Relaxed structures from a DFT study of Rh on Ga's site in Ga2O3 (C2/m)

They can include metastable forms and reference structures, such as a clean host or a free molecule. Learned potentials proposed many of the starting structures, and made any amorphous part.

A periodic cell (Ga67O102Rh, charge +2, net moment 2 μB), relaxed in HSE06:
170
Lattice="-3.3664 -4.563 -11.2802 -1.3865 -12.168 5.6401 -10.8923 6.084 -5.6401" pbc="T T T"
Ga -13.566 1.518 -15.26
O -13.105 -4.561 -13.478
O -13.106 -1.519 -13.484
O -13.099 1.524 -13.487
Ga -10.196 -3.045 -12.937
Ga -10.197 -0.013 -12.944
O -9.214 -4.569 -12.634
O -9.203 -1.524 -12.649
Ga -13.448 -6.077 -12.321
Ga -13.425 -3.041 -12.325
Ga -13.423 0.002 -12.329
O -11.546 -6.086 -11.628
O -5.413 -4.572 -11.644
O -11.538 -3.046 -11.637
O -11.536 0.005 -11.646
O -13.614 -7.605 -10.908
O -7.459 -6.096 -10.935
O -13.598 -4.567 -10.912
O -7.461 -3.049 -10.92
O -13.588 -1.52 -10.92
Ga -5.565 -6.088 -10.255
Ga -11.711 -10.65 -10.241
Ga -11.737 -7.602 -10.245
Ga -11.711 -4.557 -10.235
Ga -5.583 -3.059 -10.228
Ga -11.701 -1.522 -10.231
Ga -11.711 1.516 -10.23
O -9.813 -7.605 -9.872
O -3.662 -6.089 -9.904
O -9.787 -4.566 -9.873
O -9.787 -1.523 -9.905
O -9.783 1.524 -9.93
Ga -8.817 -9.12 -9.701
Ga -8.817 -6.091 -9.7
Ga -8.795 -3.037 -9.617
Ga -8.812 -0.001 -9.607
O -12.038 -12.162 -9.078
O -12.035 -9.118 -9.071
O -5.949 -7.609 -9.088
O -12.038 -6.09 -9.067
O -5.945 -4.588 -9.07
O -12.041 -3.045 -9.073
O -5.926 -1.538 -9.068
O -12.035 -0.001 -9.075
O -12.031 3.041 -9.079
O -8.343 -12.172 -7.845
O -8.419 -9.074 -7.835
O -8.421 -6.133 -7.833
O -8.345 -3.037 -7.835
O -8.341 0.012 -7.84
Ga -5.394 -7.606 -7.356
Ga -5.457 -13.687 -7.298
Ga -5.449 -10.646 -7.306
Ga -11.631 -9.168 -7.303
Ga -11.634 -6.041 -7.3
Ga -5.454 -4.567 -7.304
Ga -11.593 -3.027 -7.298
Ga -5.464 -1.528 -7.293
Ga -11.584 0.005 -7.297
Ga -11.582 3.045 -7.3
O -4.472 -12.164 -7.005
O -10.587 -10.645 -7.021
O -4.463 -9.126 -7
O -10.585 -7.604 -6.99
O -4.462 -6.084 -7.001
O -10.594 -4.563 -7.014
O -4.477 -3.05 -7.005
O -10.596 -1.517 -7.004
O -10.593 1.526 -7.012
O -10.594 4.568 -7.022
Ga -8.68 -13.716 -6.695
Rh -8.701 -7.604 -6.65
Ga -2.561 -3.043 -6.69
Ga -8.687 -1.494 -6.682
Ga -8.684 1.531 -6.678
Ga -8.699 -10.726 -6.645
Ga -8.707 -4.482 -6.639
O -6.843 -7.603 -6.079
O -6.803 -13.685 -6
O -6.816 -10.604 -6.016
O -12.934 -9.118 -6.005
O -12.939 -6.094 -6.003
O -6.819 -4.606 -6.011
O -6.806 -1.531 -5.993
O -6.8 1.526 -5.998
O -8.848 -12.163 -5.266
O -8.867 -9.105 -5.318
O -8.87 -6.103 -5.316
O -2.702 -4.562 -5.282
O -8.855 -3.045 -5.257
O -2.717 -1.525 -5.28
O -8.85 0.004 -5.27
O -8.844 3.051 -5.28
Ga -6.961 -12.199 -4.576
Ga -6.921 -9.17 -4.558
Ga -13.119 -7.603 -4.588
Ga -6.923 -6.045 -4.56
Ga -6.962 -3.016 -4.576
Ga -6.965 0.011 -4.582
Ga -6.952 3.043 -4.592
O -5.06 -15.22 -4.266
O -5.057 -12.167 -4.271
O -5.033 -9.126 -4.285
O -11.179 -7.601 -4.315
O -5.034 -6.094 -4.286
O -11.179 -4.557 -4.286
O -5.055 -3.052 -4.27
O -11.193 -1.51 -4.261
O -5.052 -0.002 -4.272
O -11.187 1.527 -4.26
Ga -4.076 -13.695 -3.979
Ga -4.049 -10.657 -3.98
Ga -10.225 -9.119 -3.957
Ga -4.032 -7.611 -3.985
Ga -10.231 -6.08 -3.955
Ga -4.047 -4.564 -3.993
Ga -10.211 -3.028 -3.96
Ga -4.069 -1.524 -3.991
Ga -10.196 0.006 -3.974
Ga -10.185 3.043 -3.983
O -7.286 -7.606 -3.481
O -7.317 -10.657 -3.437
O -7.315 -4.557 -3.435
O -7.304 -1.513 -3.424
O -7.295 1.529 -3.428
O -3.606 -13.692 -2.207
O -3.594 -10.656 -2.207
O -9.721 -9.114 -2.209
O -3.593 -7.613 -2.211
O -9.725 -6.08 -2.206
O -3.597 -4.573 -2.219
O -9.739 -3.038 -2.192
O -3.596 -1.527 -2.22
O -3.589 1.511 -2.216
Ga -6.847 -10.652 -1.652
Ga -6.843 -7.607 -1.676
Ga -6.846 -4.56 -1.656
Ga -6.842 -1.52 -1.654
O -5.862 -12.174 -1.377
O -5.855 -9.128 -1.401
O -5.857 -6.085 -1.388
O -11.992 -4.56 -1.373
O -5.855 -3.045 -1.355
Ga -3.936 -9.133 -1.052
Ga -3.932 -6.096 -1.065
Ga -3.925 -3.048 -1.08
Ga -3.93 -0.006 -1.066
Ga -3.951 -12.173 -1.05
Ga -10.072 -7.599 -1.034
Ga -10.084 -4.558 -1.038
O -2.043 -9.131 -0.364
O -8.177 -7.595 -0.37
O -2.043 -6.081 -0.365
O -8.183 -4.561 -0.352
O -2.042 -3.045 -0.371
O -4.094 -4.561 0.342
O -4.099 -10.652 0.356
O -4.097 -7.604 0.353
O -10.236 -6.079 0.365
Ga -2.212 -7.599 1.046
Ga -2.197 -4.568 1.024
Ga -2.216 -10.637 1.05
O -6.424 -9.125 1.363
O -6.42 -6.081 1.392
Ga -5.445 -10.652 1.651
Ga -5.431 -7.613 1.655
O -2.53 -12.165 2.202
O -2.546 -9.12 2.205
O -2.574 -6.067 2.207
Ga -2.086 -12.166 3.982

A periodic cell (Ga67O102Rh, charge +1, net moment 1 μB), relaxed in HSE06:
170
Lattice="-3.3664 -4.563 -11.2802 -1.3865 -12.168 5.6401 -10.8923 6.084 -5.6401" pbc="T T T"
Ga -13.564 1.519 -15.26
O -13.107 -4.561 -13.482
O -13.108 -1.52 -13.484
O -13.104 1.521 -13.484
Ga -10.201 -3.046 -12.94
Ga -10.201 -0.012 -12.941
O -9.209 -1.526 -12.652
O -9.215 -4.567 -12.645
Ga -13.443 -6.081 -12.326
Ga -13.436 -3.041 -12.326
Ga -13.435 0 -12.327
O -11.548 -6.085 -11.639
O -5.412 -4.568 -11.643
O -11.544 -3.044 -11.642
O -11.544 0.001 -11.645
O -13.606 -7.606 -10.913
O -7.464 -6.089 -10.919
O -13.599 -4.564 -10.915
O -7.461 -3.045 -10.92
O -13.595 -1.52 -10.918
Ga -11.709 -10.65 -10.238
Ga -11.721 -7.604 -10.243
Ga -5.571 -6.085 -10.242
Ga -11.709 -4.559 -10.238
Ga -5.575 -3.049 -10.231
Ga -11.706 -1.521 -10.233
Ga -11.711 1.517 -10.232
O -9.806 -7.606 -9.889
O -3.66 -6.086 -9.907
O -9.792 -4.565 -9.894
O -9.792 -1.521 -9.91
O -9.79 1.52 -9.919
Ga -8.813 -9.122 -9.642
Ga -8.813 -6.089 -9.643
Ga -8.803 -3.04 -9.624
Ga -8.806 -0.002 -9.617
O -12.043 -12.167 -9.076
O -12.042 -9.123 -9.074
O -5.927 -7.607 -9.083
O -12.043 -6.087 -9.074
O -5.923 -4.572 -9.072
O -12.045 -3.042 -9.075
O -5.914 -1.527 -9.074
O -12.044 0 -9.075
O -12.035 3.042 -9.078
O -8.343 -12.177 -7.85
O -8.366 -9.121 -7.837
O -8.367 -6.089 -7.836
O -8.344 -3.034 -7.847
O -8.346 0.007 -7.844
Ga -5.452 -13.689 -7.299
Ga -5.45 -10.648 -7.301
Ga -11.611 -9.16 -7.305
Ga -5.431 -7.605 -7.329
Ga -11.613 -6.05 -7.305
Ga -5.453 -4.564 -7.3
Ga -11.592 -3.031 -7.299
Ga -5.456 -1.523 -7.299
Ga -11.589 0.004 -7.298
Ga -11.59 3.044 -7.298
O -4.466 -12.167 -7.007
O -10.595 -10.653 -7.013
O -4.468 -9.123 -7.001
O -10.593 -7.605 -7.016
O -4.468 -6.086 -7.002
O -10.598 -4.556 -7.011
O -4.469 -3.044 -7.008
O -10.599 -1.516 -7.009
O -10.599 1.525 -7.012
O -10.598 4.565 -7.019
Ga -8.682 -13.705 -6.691
Ga -8.686 -10.691 -6.68
Ga -8.689 -4.519 -6.678
Ga -2.555 -3.042 -6.688
Ga -8.687 -1.506 -6.686
Ga -8.687 1.524 -6.681
Rh -8.707 -7.605 -6.621
O -6.798 -13.689 -6.003
O -6.8 -10.636 -6.002
O -12.931 -9.121 -6.007
O -6.82 -7.604 -6.023
O -12.933 -6.091 -6.006
O -6.802 -4.575 -6.001
O -6.8 -1.523 -6.001
O -6.799 1.523 -6.001
O -8.847 -12.165 -5.277
O -8.855 -9.128 -5.289
O -8.857 -6.081 -5.289
O -2.705 -4.561 -5.278
O -8.851 -3.045 -5.273
O -2.711 -1.523 -5.276
O -8.85 0.002 -5.274
O -8.848 3.046 -5.277
Ga -6.956 -12.182 -4.59
Ga -6.93 -9.154 -4.568
Ga -13.108 -7.604 -4.592
Ga -6.931 -6.059 -4.569
Ga -6.958 -3.03 -4.59
Ga -6.961 0.004 -4.589
Ga -6.956 3.041 -4.592
O -5.049 -15.214 -4.268
O -5.047 -12.167 -4.268
O -5.033 -9.126 -4.273
O -11.175 -7.604 -4.306
O -5.034 -6.088 -4.274
O -11.18 -4.559 -4.278
O -5.047 -3.047 -4.267
O -11.186 -1.517 -4.267
O -5.047 -0.002 -4.271
O -11.186 1.524 -4.265
Ga -4.063 -13.692 -3.979
Ga -4.047 -10.653 -3.979
Ga -10.215 -9.126 -3.962
Ga -4.038 -7.607 -3.978
Ga -10.218 -6.08 -3.961
Ga -4.047 -4.561 -3.982
Ga -10.198 -3.035 -3.974
Ga -4.061 -1.523 -3.983
Ga -10.196 0.003 -3.978
Ga -10.192 3.042 -3.981
O -7.288 -7.606 -3.456
O -7.307 -10.653 -3.433
O -7.306 -4.559 -3.433
O -7.299 -1.519 -3.432
O -7.296 1.523 -3.433
O -3.6 -13.691 -2.205
O -3.592 -10.652 -2.204
O -9.73 -9.12 -2.204
O -3.593 -7.608 -2.204
O -9.732 -6.084 -2.203
O -3.597 -4.567 -2.207
O -9.738 -3.041 -2.201
O -3.597 -1.525 -2.209
O -3.592 1.513 -2.21
Ga -6.842 -10.65 -1.654
Ga -6.84 -7.607 -1.666
Ga -6.84 -4.562 -1.655
Ga -6.839 -1.522 -1.659
O -5.854 -12.171 -1.373
O -5.851 -9.128 -1.385
O -5.853 -6.086 -1.379
O -11.989 -4.563 -1.372
O -5.852 -3.044 -1.362
Ga -3.935 -6.088 -1.05
Ga -3.933 -3.045 -1.055
Ga -3.934 -0.005 -1.053
Ga -3.942 -12.171 -1.047
Ga -3.934 -9.129 -1.048
Ga -10.075 -7.603 -1.035
Ga -10.079 -4.56 -1.041
O -2.043 -9.128 -0.363
O -8.18 -7.602 -0.366
O -2.044 -6.082 -0.363
O -8.184 -4.563 -0.358
O -2.044 -3.043 -0.366
O -4.096 -10.652 0.361
O -4.096 -7.606 0.359
O -10.236 -6.083 0.366
O -4.099 -4.563 0.36
Ga -2.21 -10.641 1.048
Ga -2.207 -7.602 1.048
Ga -2.204 -4.566 1.037
O -6.427 -9.129 1.365
O -6.425 -6.083 1.38
Ga -5.442 -10.651 1.656
Ga -5.439 -7.61 1.653
O -2.53 -12.168 2.202
O -2.542 -9.124 2.205
O -2.554 -6.079 2.207
Ga -2.087 -12.167 3.983

A periodic cell (Ga67O102Rh), relaxed in HSE06:
170
Lattice="-3.3664 -4.563 -11.2802 -1.3865 -12.168 5.6401 -10.8923 6.084 -5.6401" pbc="T T T"
Ga -13.561 1.519 -15.261
O -13.104 -4.564 -13.488
O -13.106 -1.522 -13.486
O -13.105 1.519 -13.485
Ga -10.205 -3.044 -12.942
Ga -10.206 -0.005 -12.942
O -9.216 -4.564 -12.651
O -9.216 -1.525 -12.651
Ga -13.44 -6.085 -12.329
Ga -13.442 -3.044 -12.329
Ga -13.442 -0.001 -12.327
O -11.55 -6.085 -11.648
O -5.411 -4.564 -11.643
O -11.55 -3.043 -11.647
O -11.551 -0.003 -11.645
O -13.603 -7.607 -10.92
O -7.467 -6.084 -10.911
O -13.603 -4.561 -10.922
O -7.463 -3.043 -10.915
O -13.602 -1.521 -10.918
Ga -11.714 -10.651 -10.238
Ga -11.715 -7.605 -10.231
Ga -5.575 -6.083 -10.234
Ga -11.712 -4.56 -10.24
Ga -5.569 -3.043 -10.233
Ga -11.711 -1.519 -10.236
Ga -11.712 1.521 -10.237
O -9.8 -7.606 -9.909
O -3.659 -6.085 -9.911
O -9.798 -4.564 -9.91
O -9.797 -1.521 -9.912
O -9.796 1.518 -9.911
Ga -8.814 -9.124 -9.608
Ga -8.814 -6.088 -9.609
Ga -8.81 -3.043 -9.622
Ga -8.808 -0.002 -9.621
O -12.051 -12.172 -9.077
O -12.064 -9.135 -9.086
O -5.912 -7.605 -9.079
O -12.064 -6.075 -9.087
O -5.905 -4.561 -9.075
O -12.051 -3.039 -9.079
O -5.905 -1.521 -9.076
O -12.05 0.002 -9.077
O -12.042 3.044 -9.078
O -8.349 -12.181 -7.846
O -8.336 -9.163 -7.84
O -8.337 -6.048 -7.841
O -8.349 -3.03 -7.848
O -8.352 0.004 -7.846
Ga -5.45 -13.691 -7.3
Ga -5.452 -10.649 -7.299
Ga -11.6 -9.137 -7.311
Ga -5.447 -7.606 -7.311
Ga -11.6 -6.073 -7.312
Ga -5.451 -4.562 -7.299
Ga -11.595 -3.037 -7.302
Ga -5.449 -1.521 -7.3
Ga -11.594 0.003 -7.301
Ga -11.595 3.042 -7.3
O -10.641 -7.605 -7.064
O -4.461 -12.17 -7.012
O -10.607 -10.653 -7.011
O -4.464 -9.127 -7.013
O -4.463 -6.084 -7.011
O -10.608 -4.556 -7.012
O -4.462 -3.042 -7.011
O -10.605 -1.517 -7.012
O -10.605 1.523 -7.012
O -10.604 4.562 -7.015
Ga -8.687 -13.698 -6.685
Ga -8.688 -10.668 -6.686
Ga -8.688 -4.542 -6.687
Ga -2.549 -3.043 -6.686
Ga -8.689 -1.513 -6.686
Ga -8.69 1.523 -6.685
Rh -8.678 -7.605 -6.598
O -6.794 -13.693 -6.003
O -6.787 -10.658 -5.995
O -12.939 -9.131 -6.005
O -6.762 -7.605 -5.98
O -12.938 -6.08 -6.005
O -6.788 -4.553 -5.996
O -6.796 -1.517 -6.005
O -6.798 1.521 -6.003
O -8.848 -12.173 -5.276
O -8.838 -9.161 -5.264
O -8.839 -6.05 -5.265
O -2.71 -4.563 -5.276
O -8.849 -3.037 -5.277
O -2.709 -1.52 -5.275
O -8.851 0.001 -5.277
O -8.851 3.04 -5.277
Ga -6.951 -12.171 -4.595
Ga -6.939 -9.138 -4.577
Ga -13.096 -7.605 -4.601
Ga -6.94 -6.073 -4.578
Ga -6.953 -3.039 -4.596
Ga -6.958 0 -4.594
Ga -6.96 3.04 -4.594
O -5.041 -15.211 -4.27
O -5.037 -12.17 -4.266
O -5.032 -9.128 -4.262
O -11.174 -7.606 -4.29
O -5.033 -6.082 -4.262
O -11.183 -4.561 -4.272
O -5.039 -3.04 -4.266
O -11.183 -1.521 -4.272
O -5.043 0 -4.268
O -11.186 1.521 -4.271
Ga -4.051 -13.692 -3.979
Ga -4.046 -10.652 -3.978
Ga -10.202 -9.129 -3.976
Ga -4.046 -7.605 -3.976
Ga -10.202 -6.082 -3.977
Ga -4.049 -4.558 -3.975
Ga -10.195 -3.04 -3.982
Ga -4.052 -1.518 -3.977
Ga -10.197 0.001 -3.982
Ga -10.197 3.041 -3.981
O -7.291 -10.653 -3.429
O -7.295 -7.605 -3.434
O -7.291 -4.557 -3.43
O -7.294 -1.521 -3.437
O -7.297 1.519 -3.436
O -3.596 -13.69 -2.203
O -3.596 -10.647 -2.201
O -9.739 -9.125 -2.205
O -3.595 -7.604 -2.2
O -9.739 -6.086 -2.206
O -3.596 -4.561 -2.199
O -9.738 -3.044 -2.207
O -3.597 -1.522 -2.201
O -3.597 1.516 -2.204
Ga -6.835 -10.649 -1.653
Ga -6.839 -7.605 -1.658
Ga -6.836 -4.561 -1.654
Ga -6.838 -1.522 -1.661
O -5.848 -12.169 -1.367
O -5.85 -9.126 -1.37
O -5.85 -6.084 -1.37
O -11.989 -4.565 -1.372
O -5.849 -3.041 -1.368
Ga -3.934 -12.169 -1.045
Ga -3.935 -9.125 -1.044
Ga -10.077 -7.605 -1.044
Ga -3.937 -6.083 -1.041
Ga -10.075 -4.563 -1.047
Ga -3.937 -3.041 -1.04
Ga -3.937 -0.003 -1.043
O -2.045 -9.123 -0.363
O -8.185 -7.606 -0.364
O -2.045 -6.082 -0.363
O -8.185 -4.565 -0.366
O -2.046 -3.042 -0.363
O -4.098 -10.645 0.366
O -4.098 -7.605 0.366
O -10.239 -6.089 0.36
O -4.102 -4.563 0.37
Ga -2.206 -10.647 1.045
Ga -2.206 -7.606 1.047
Ga -2.209 -4.565 1.046
O -6.432 -9.127 1.37
O -6.433 -6.084 1.372
Ga -5.442 -10.647 1.662
Ga -5.445 -7.605 1.66
O -2.535 -12.171 2.202
O -2.541 -9.128 2.205
O -2.54 -6.087 2.206
Ga -2.087 -12.169 3.98

A periodic cell (Ga67O102Rh, charge +2, net moment 2 μB), relaxed in DD-r2SCAN (26.5% exact exchange):
170
Lattice="-3.3153 -4.5262 -11.2031 -1.3831 -12.0698 5.6015 -10.7797 6.0349 -5.6015" pbc="T T T"
Ga -13.405 1.507 -15.154
O -12.948 -4.524 -13.386
O -12.951 -1.506 -13.391
O -12.942 1.513 -13.393
Ga -10.082 -0.012 -12.855
Ga -10.081 -3.02 -12.848
O -9.102 -4.532 -12.551
O -9.091 -1.512 -12.565
Ga -13.297 -6.028 -12.236
Ga -13.275 -3.016 -12.239
Ga -13.272 0.004 -12.243
O -5.339 -4.535 -11.559
O -11.406 -3.021 -11.553
O -11.404 0.006 -11.562
O -11.413 -6.036 -11.545
O -7.371 -6.046 -10.863
O -13.469 -7.543 -10.837
O -13.452 -4.529 -10.841
O -7.374 -3.025 -10.849
O -13.443 -1.507 -10.848
Ga -11.584 -10.564 -10.17
Ga -11.608 -7.54 -10.175
Ga -5.497 -6.039 -10.183
Ga -11.583 -4.519 -10.166
Ga -5.513 -3.034 -10.158
Ga -11.574 -1.509 -10.161
Ga -11.583 1.504 -10.159
O -9.675 1.512 -9.858
O -9.704 -7.543 -9.801
O -3.613 -6.039 -9.831
O -9.68 -4.527 -9.804
O -9.68 -1.51 -9.834
Ga -8.713 -9.047 -9.634
Ga -8.713 -6.04 -9.633
Ga -8.69 -3.011 -9.551
Ga -8.707 -0.001 -9.54
O -11.916 -12.063 -9.014
O -11.914 -9.045 -9.009
O -5.887 -7.547 -9.022
O -11.916 -6.04 -9.006
O -5.882 -4.551 -9.006
O -11.92 -3.019 -9.009
O -5.862 -1.526 -9.006
O -11.914 0 -9.011
O -11.908 3.018 -9.015
O -8.243 -12.074 -7.792
O -8.316 -9.002 -7.783
O -8.318 -6.081 -7.782
O -8.245 -3.011 -7.783
O -8.24 0.012 -7.786
Ga -5.388 -10.561 -7.255
Ga -11.516 -9.095 -7.254
Ga -5.331 -7.544 -7.303
Ga -11.52 -5.991 -7.251
Ga -5.394 -4.528 -7.253
Ga -5.396 -13.576 -7.248
Ga -11.476 -3.003 -7.247
Ga -5.404 -1.514 -7.244
Ga -11.467 0.006 -7.246
Ga -11.465 3.021 -7.248
O -4.414 -12.066 -6.959
O -10.473 -10.558 -6.975
O -4.405 -9.053 -6.953
O -4.404 -6.032 -6.955
O -10.48 -4.526 -6.969
O -4.419 -3.023 -6.959
O -10.481 -1.504 -6.958
O -10.479 1.514 -6.966
O -10.479 4.532 -6.974
O -10.476 -7.542 -6.946
Ga -8.584 -13.605 -6.647
Ga -8.604 -10.641 -6.601
Rh -8.607 -7.542 -6.609
Ga -8.611 -4.444 -6.596
Ga -2.522 -3.016 -6.642
Ga -8.592 -1.481 -6.635
Ga -8.589 1.519 -6.631
O -6.725 -13.574 -5.955
O -6.739 -10.519 -5.971
O -12.799 -9.043 -5.958
O -6.762 -7.541 -6.032
O -12.804 -6.044 -5.957
O -6.742 -4.567 -5.967
O -6.722 1.514 -5.953
O -6.729 -1.517 -5.949
O -8.775 -9.034 -5.282
O -8.779 -6.05 -5.28
O -8.757 -12.066 -5.234
O -2.669 -4.524 -5.248
O -8.765 -3.018 -5.225
O -2.684 -1.512 -5.246
O -8.76 0.005 -5.237
O -8.754 3.027 -5.246
Ga -12.987 -7.541 -4.556
Ga -6.892 0.011 -4.551
Ga -6.88 3.019 -4.56
Ga -6.888 -12.1 -4.546
Ga -6.851 -9.096 -4.525
Ga -6.852 -5.996 -4.527
Ga -6.89 -2.991 -4.547
O -4.98 -9.052 -4.253
O -11.065 -7.539 -4.281
O -4.981 -6.045 -4.254
O -11.067 -4.518 -4.253
O -5.006 -15.096 -4.232
O -5.003 -12.067 -4.239
O -5.002 -3.029 -4.238
O -11.082 -1.496 -4.228
O -4.999 -0.002 -4.24
O -11.077 1.517 -4.226
Ga -4.025 -13.584 -3.95
Ga -3.998 -10.57 -3.952
Ga -3.981 -7.549 -3.956
Ga -3.997 -4.528 -3.964
Ga -4.019 -1.512 -3.963
Ga -10.076 3.019 -3.954
Ga -10.115 -9.045 -3.928
Ga -10.121 -6.028 -3.926
Ga -10.102 -3.002 -3.932
Ga -10.087 0.008 -3.945
O -7.22 -7.544 -3.456
O -7.25 -10.571 -3.412
O -7.249 -4.519 -3.411
O -7.236 -1.501 -3.401
O -7.228 1.517 -3.404
O -3.558 -13.581 -2.191
O -3.547 -10.569 -2.192
O -9.616 -9.04 -2.192
O -3.546 -7.551 -2.195
O -9.62 -6.03 -2.19
O -3.55 -4.536 -2.203
O -9.633 -3.013 -2.178
O -3.549 -1.514 -2.205
O -3.542 1.499 -2.2
Ga -6.781 -7.545 -1.665
Ga -6.784 -10.566 -1.641
Ga -6.783 -4.523 -1.645
Ga -6.779 -1.507 -1.644
O -5.801 -12.075 -1.37
O -5.794 -9.053 -1.394
O -5.797 -6.035 -1.381
O -11.873 -4.523 -1.366
O -5.794 -3.019 -1.349
Ga -3.892 -6.046 -1.056
Ga -3.884 -3.023 -1.071
Ga -3.889 -0.006 -1.058
Ga -3.91 -12.074 -1.04
Ga -3.896 -9.059 -1.043
Ga -9.973 -7.537 -1.025
Ga -9.984 -4.521 -1.029
O -2.021 -9.056 -0.357
O -8.096 -7.534 -0.363
O -2.021 -6.032 -0.358
O -2.019 -3.02 -0.363
O -8.101 -4.523 -0.346
O -4.062 -7.542 0.347
O -4.058 -4.524 0.336
O -4.063 -10.565 0.351
O -10.142 -6.029 0.36
Ga -2.198 -10.55 1.044
Ga -2.195 -7.537 1.04
Ga -2.18 -4.53 1.018
O -6.368 -9.053 1.357
O -6.364 -6.033 1.386
Ga -5.391 -10.567 1.641
Ga -5.378 -7.553 1.644
O -2.516 -12.066 2.188
O -2.534 -9.045 2.191
O -2.563 -6.017 2.194
Ga -2.078 -12.067 3.956

A periodic cell (Ga67O102Rh, charge +1, net moment 1 μB), relaxed in DD-r2SCAN (26.5% exact exchange):
170
Lattice="-3.3153 -4.5262 -11.2031 -1.3831 -12.0698 5.6015 -10.7797 6.0349 -5.6015" pbc="T T T"
Ga -13.404 1.508 -15.154
O -12.951 -4.524 -13.39
O -12.953 -1.508 -13.392
O -12.947 1.51 -13.392
Ga -10.087 -3.022 -12.851
Ga -10.088 -0.012 -12.854
O -9.104 -4.53 -12.559
O -9.098 -1.514 -12.568
Ga -13.294 -6.032 -12.24
Ga -13.284 -3.017 -12.24
Ga -13.284 0.001 -12.241
O -11.416 -6.036 -11.554
O -5.338 -4.531 -11.559
O -11.412 -3.02 -11.558
O -11.412 0.001 -11.561
O -13.463 -7.543 -10.841
O -7.377 -6.04 -10.848
O -13.454 -4.527 -10.843
O -7.375 -3.021 -10.848
O -13.45 -1.508 -10.846
Ga -11.585 -10.566 -10.17
Ga -11.595 -7.543 -10.172
Ga -5.502 -6.035 -10.172
Ga -11.582 -4.523 -10.167
Ga -5.507 -3.024 -10.161
Ga -11.579 -1.509 -10.163
Ga -11.583 1.505 -10.164
O -9.698 -7.547 -9.819
O -3.611 -6.036 -9.835
O -9.684 -4.529 -9.821
O -9.684 -1.508 -9.839
O -9.681 1.51 -9.85
Ga -8.71 -9.054 -9.576
Ga -8.71 -6.043 -9.582
Ga -8.699 -3.015 -9.556
Ga -8.701 -0.001 -9.552
O -11.924 -12.07 -9.014
O -11.925 -9.052 -9.016
O -5.865 -7.544 -9.018
O -11.922 -6.038 -9.01
O -5.862 -4.536 -9.008
O -11.923 -3.018 -9.012
O -5.853 -1.514 -9.011
O -11.921 0.001 -9.013
O -11.912 3.018 -9.016
O -8.243 -12.081 -7.799
O -8.263 -9.059 -7.791
O -8.273 -6.044 -7.781
O -8.246 -3.009 -7.791
O -8.246 0.008 -7.791
Ga -5.392 -10.561 -7.251
Ga -11.495 -9.087 -7.261
Ga -5.366 -7.545 -7.278
Ga -11.499 -6.005 -7.252
Ga -5.393 -13.578 -7.25
Ga -5.392 -4.525 -7.25
Ga -11.475 -3.008 -7.249
Ga -5.398 -1.51 -7.249
Ga -11.472 0.004 -7.248
Ga -11.473 3.019 -7.248
O -4.41 -12.068 -6.961
O -10.483 -10.568 -6.968
O -4.409 -9.052 -6.955
O -10.489 -7.547 -6.975
O -4.409 -6.035 -6.957
O -10.485 -4.523 -6.965
O -4.411 -3.018 -6.963
O -10.485 -1.504 -6.963
O -10.485 1.512 -6.966
O -10.485 4.528 -6.973
Ga -8.588 -13.594 -6.645
Ga -8.591 -10.603 -6.642
Rh -8.609 -7.535 -6.579
Ga -8.598 -4.476 -6.624
Ga -2.516 -3.016 -6.641
Ga -8.593 -1.492 -6.639
Ga -8.593 1.513 -6.635
O -6.721 -13.578 -5.958
O -6.724 -10.547 -5.956
O -12.796 -9.047 -5.963
O -6.735 -7.536 -5.978
O -12.801 -6.04 -5.958
O -6.725 -4.536 -5.958
O -6.724 -1.51 -5.956
O -6.723 1.511 -5.956
O -8.765 -9.048 -5.258
O -8.757 -12.066 -5.246
O -8.766 -6.018 -5.249
O -2.672 -4.523 -5.245
O -8.761 -3.016 -5.238
O -2.679 -1.51 -5.243
O -8.761 0.003 -5.242
O -8.759 3.021 -5.244
Ga -6.886 -12.083 -4.56
Ga -12.976 -7.542 -4.562
Ga -6.885 -3.004 -4.558
Ga -6.889 0.004 -4.558
Ga -6.885 3.016 -4.561
Ga -6.858 -9.081 -4.536
Ga -6.86 -6.008 -4.537
O -11.062 -7.539 -4.272
O -4.997 -15.091 -4.235
O -4.995 -12.068 -4.235
O -4.98 -9.051 -4.241
O -4.981 -6.038 -4.242
O -11.071 -4.518 -4.244
O -4.993 -3.022 -4.236
O -11.076 -1.502 -4.235
O -4.994 -0.002 -4.239
O -11.077 1.513 -4.232
Ga -4.014 -13.581 -3.951
Ga -3.998 -10.567 -3.951
Ga -3.988 -7.545 -3.95
Ga -3.997 -4.524 -3.954
Ga -4.01 -1.51 -3.954
Ga -10.084 3.018 -3.953
Ga -10.107 -9.05 -3.934
Ga -10.11 -6.026 -3.932
Ga -10.092 -3.007 -3.944
Ga -10.089 0.005 -3.95
O -7.242 -10.567 -3.409
O -7.223 -7.545 -3.433
O -7.237 -4.52 -3.408
O -7.232 -1.506 -3.408
O -7.23 1.51 -3.408
O -3.554 -13.579 -2.19
O -3.547 -10.565 -2.189
O -9.626 -9.046 -2.189
O -3.547 -7.546 -2.189
O -9.628 -6.033 -2.187
O -3.55 -4.529 -2.192
O -9.634 -3.015 -2.185
O -3.55 -1.513 -2.193
O -3.546 1.501 -2.195
Ga -6.779 -7.545 -1.656
Ga -6.78 -10.564 -1.642
Ga -6.778 -4.524 -1.643
Ga -6.777 -1.509 -1.647
O -5.795 -12.071 -1.366
O -5.792 -9.053 -1.379
O -5.793 -6.036 -1.375
O -11.872 -4.526 -1.365
O -5.792 -3.018 -1.355
Ga -3.902 -12.072 -1.038
Ga -3.894 -9.055 -1.04
Ga -9.977 -7.541 -1.028
Ga -3.895 -6.039 -1.043
Ga -9.98 -4.522 -1.033
Ga -3.892 -3.021 -1.047
Ga -3.893 -0.004 -1.045
O -2.021 -9.054 -0.357
O -8.101 -7.541 -0.361
O -2.022 -6.033 -0.357
O -8.104 -4.525 -0.353
O -2.022 -3.018 -0.359
O -4.062 -10.564 0.355
O -4.061 -7.544 0.352
O -10.144 -6.034 0.359
O -4.064 -4.527 0.353
Ga -2.194 -10.554 1.042
Ga -2.191 -7.54 1.04
Ga -2.188 -4.529 1.031
O -6.373 -9.056 1.358
O -6.372 -6.038 1.368
Ga -5.39 -10.565 1.646
Ga -5.387 -7.551 1.641
O -2.518 -12.069 2.189
O -2.532 -9.049 2.191
O -2.542 -6.029 2.193
Ga -2.079 -12.068 3.956
